Relaxed surfaces of SnRh4Ga3 (P4/mmm)

Miller indices refer to the conventional cell with roughly a = 3.0 Å, c = 12.8 Å. A slab's termination, or an adsorbate's site, needn't be the most stable one. Unless it was free, the lattice is the bulk crystal's, which may come from another functional.

A (001) slab (6 Ga, 8 Rh and 2 Sn atoms), relaxed in RPBE:
16
Lattice="4.3173 0 0 0 4.3173 0 0 0 27.3806" pbc="T T F"
Sn 0 0 7.514
Rh 2.159 0 9.15
Rh 0 2.159 9.15
Ga 2.159 2.159 10.489
Ga 0 0 10.66
Rh 2.159 0 12.175
Rh 0 2.159 12.175
Ga 0 0 13.727
Ga 2.159 2.159 13.654
Rh 2.159 0 15.205
Rh 0 2.159 15.205
Ga 2.159 2.159 16.721
Ga 0 0 16.892
Rh 2.159 0 18.231
Rh 0 2.159 18.231
Sn 2.159 2.159 19.866

A (001) slab with CO added as an adsorbate (1 C, 12 Ga, 1 O, 16 Rh and 4 Sn atoms), relaxed in RPBE with the first 26 atoms held:
34
Lattice="4.3173 4.3173 0 -4.3173 4.3173 0 0 0 27.3806" pbc="T T F"
Sn 0 0 6.264
Sn 0 4.317 6.264
Rh 0 2.159 7.9
Rh -2.159 4.317 7.9
Rh 2.159 4.317 7.9
Rh 0 6.476 7.9
Ga -2.159 2.159 9.239
Ga 2.159 2.159 9.239
Ga 0 0 9.41
Ga 0 4.317 9.41
Rh 0 2.159 10.925
Rh -2.159 4.317 10.925
Rh 2.159 4.317 10.925
Rh 0 6.476 10.925
Ga -2.159 2.159 12.404
Ga 2.159 2.159 12.404
Ga 0 0 12.477
Ga 0 4.317 12.477
Rh 0 2.159 13.955
Rh -2.159 4.317 13.955
Rh 2.159 4.317 13.955
Rh 0 6.476 13.955
Ga -2.159 2.159 15.471
Ga 2.159 2.159 15.471
Ga 0 0 15.642
Ga 0 4.317 15.642
Rh -0.012 2.168 16.934
Rh -2.149 4.306 16.933
Rh 2.233 4.234 17.13
Rh -0.084 6.551 17.13
C 3.47 3.469 18.568
Sn -2.096 2.221 18.731
Sn -2.724 5.91 19.008
O 3.791 3.791 19.683

A (001) slab with CO added as an adsorbate (1 C, 12 Ga, 1 O, 16 Rh and 4 Sn atoms), relaxed in RPBE with the first 26 atoms held:
34
Lattice="4.3173 4.3173 0 -4.3173 4.3173 0 0 0 27.3806" pbc="T T F"
Sn 0 0 6.264
Sn 0 4.317 6.264
Rh 0 2.159 7.9
Rh -2.159 4.317 7.9
Rh 2.159 4.317 7.9
Rh 0 6.476 7.9
Ga -2.159 2.159 9.239
Ga 2.159 2.159 9.239
Ga 0 0 9.41
Ga 0 4.317 9.41
Rh 0 2.159 10.925
Rh -2.159 4.317 10.925
Rh 2.159 4.317 10.925
Rh 0 6.476 10.925
Ga -2.159 2.159 12.404
Ga 2.159 2.159 12.404
Ga 0 0 12.477
Ga 0 4.317 12.477
Rh 0 2.159 13.955
Rh -2.159 4.317 13.955
Rh 2.159 4.317 13.955
Rh 0 6.476 13.955
Ga -2.159 2.159 15.471
Ga 2.159 2.159 15.471
Ga 0 0 15.642
Ga 0 4.317 15.642
Rh 0.001 2.159 16.979
Rh -2.159 4.318 16.979
Rh 2.159 4.318 16.98
Rh 0 6.476 16.98
Sn -2.157 2.16 18.618
Sn 2.158 2.158 18.617
C 1.937 1.937 22.673
O 2.604 2.604 23.313

A (001) slab with CO added as an adsorbate (1 C, 12 Ga, 1 O, 16 Rh and 4 Sn atoms), relaxed in RPBE with the first 26 atoms held:
34
Lattice="4.3173 4.3173 0 -4.3173 4.3173 0 0 0 27.3806" pbc="T T F"
Sn 0 0 6.264
Sn 0 4.317 6.264
Rh 0 2.159 7.9
Rh -2.159 4.317 7.9
Rh 2.159 4.317 7.9
Rh 0 6.476 7.9
Ga -2.159 2.159 9.239
Ga 2.159 2.159 9.239
Ga 0 0 9.41
Ga 0 4.317 9.41
Rh 0 2.159 10.925
Rh -2.159 4.317 10.925
Rh 2.159 4.317 10.925
Rh 0 6.476 10.925
Ga -2.159 2.159 12.404
Ga 2.159 2.159 12.404
Ga 0 0 12.477
Ga 0 4.317 12.477
Rh 0 2.159 13.955
Rh -2.159 4.317 13.955
Rh 2.159 4.317 13.955
Rh 0 6.476 13.955
Ga -2.159 2.159 15.471
Ga 2.159 2.159 15.471
Ga 0 0 15.642
Ga 0 4.317 15.642
Rh 2.149 4.317 16.895
Rh 0.012 2.184 16.96
Rh 0.012 6.45 16.96
Rh -2.269 4.317 17.274
Sn 2.352 2.485 18.799
Sn 2.352 6.15 18.799
C -3.106 4.317 18.949
O -3.629 4.317 20.004

A (001) slab (12 Ga, 16 Rh and 4 Sn atoms), relaxed in RPBE with the first 26 atoms held:
32
Lattice="4.3173 4.3173 0 -4.3173 4.3173 0 0 0 27.3806" pbc="T T F"
Sn 0 0 6.264
Sn 0 4.317 6.264
Rh 0 2.159 7.9
Rh -2.159 4.317 7.9
Rh 2.159 4.317 7.9
Rh 0 6.476 7.9
Ga -2.159 2.159 9.239
Ga 2.159 2.159 9.239
Ga 0 0 9.41
Ga 0 4.317 9.41
Rh 0 2.159 10.925
Rh -2.159 4.317 10.925
Rh 2.159 4.317 10.925
Rh 0 6.476 10.925
Ga -2.159 2.159 12.404
Ga 2.159 2.159 12.404
Ga 0 0 12.477
Ga 0 4.317 12.477
Rh 0 2.159 13.955
Rh -2.159 4.317 13.955
Rh 2.159 4.317 13.955
Rh 0 6.476 13.955
Ga -2.159 2.159 15.471
Ga 2.159 2.159 15.471
Ga 0 0 15.642
Ga 0 4.317 15.642
Rh -0.002 2.157 16.979
Rh -2.16 4.315 16.978
Rh 2.157 4.317 16.979
Rh -0.001 6.475 16.979
Sn -2.157 6.477 18.615
Sn 2.155 6.472 18.62
